Relaxed point defects in Hf5Al2C3 (R-3m)

Each is one defect in a periodic cell, named by the atoms that it adds and removes. Nearby atoms may have rearranged, and its site needn't be the most stable one. Unless it was free, the lattice is the bulk crystal's, which may come from another functional.

One interstitial O atom (Al14C21Hf35O), relaxed in PBEsol with the lattice free:
71
Lattice="-8.1379 -2.819 0 14.6482 -2.819 0 24.4136 -4.6984 16.8964" pbc="T T T"
Hf -1.613 -2.829 0.004
Hf 4.892 -2.828 0.004
Hf 8.149 -2.833 0.004
Hf 11.405 -2.83 0.007
C 0.013 -3.771 1.376
C 3.266 -3.768 1.378
C 6.52 -3.769 1.376
C 9.776 -3.772 1.378
C 13.035 -3.77 1.378
C 1.639 -0.951 1.374
C 4.896 -0.949 1.376
Hf 4.896 -4.711 2.544
Hf 8.148 -4.711 2.546
Hf 11.403 -4.71 2.544
Hf 14.662 -4.71 2.546
Hf 3.267 -1.888 2.546
Hf 6.522 -1.89 2.546
Hf 9.778 -1.889 2.544
Al 16.287 -5.655 4.89
Al 9.783 -5.647 4.89
Al 13.029 -5.642 4.889
Al 4.89 -2.837 4.889
Al 8.158 -2.83 4.889
Al 11.405 -2.83 4.893
Al 14.655 -2.826 4.89
Hf 4.889 -4.713 7.224
Hf 8.155 -4.707 7.211
Hf 11.405 -4.703 7.224
Hf 14.655 -4.706 7.211
Hf 17.914 -4.715 7.211
Hf 21.17 -4.709 7.207
Hf 24.431 -4.713 7.224
C 14.662 -6.589 8.443
C 21.17 -6.59 8.443
C 16.288 -3.77 8.443
C 19.542 -3.768 8.443
C 17.914 -6.599 8.465
C 9.787 -3.766 8.465
C 13.024 -3.763 8.465
Hf 9.775 -5.66 9.688
Hf 13.034 -5.656 9.687
Hf 16.279 -5.642 9.688
Hf 19.548 -5.644 9.687
Hf 22.791 -5.647 9.687
Hf 14.671 -2.826 9.688
Hf 26.053 -5.649 9.793
Al 26.042 -7.669 12.015
Al 19.67 -7.468 12.015
Al 22.875 -7.486 12.016
Al 16.172 -7.448 12.015
O 26.053 -5.649 12.029
Al 17.914 -4.798 12.015
Al 14.584 -4.664 12.015
Al 21.17 -4.709 12.019
Hf 26.053 -5.649 14.266
Hf 24.425 -8.476 14.361
Hf 27.681 -8.472 14.364
Hf 16.281 -5.645 14.361
Hf 19.546 -5.647 14.364
Hf 22.794 -5.647 14.364
Hf 29.315 -5.645 14.361
C 29.309 -9.408 15.533
C 17.913 -6.597 15.514
C 21.17 -6.589 15.533
C 24.433 -6.586 15.514
C 27.675 -6.583 15.514
C 30.936 -6.589 15.53
C 34.191 -6.588 15.533
Hf 19.537 -7.53 16.89
Hf 26.054 -7.522 16.89
Hf 24.43 -4.714 16.89
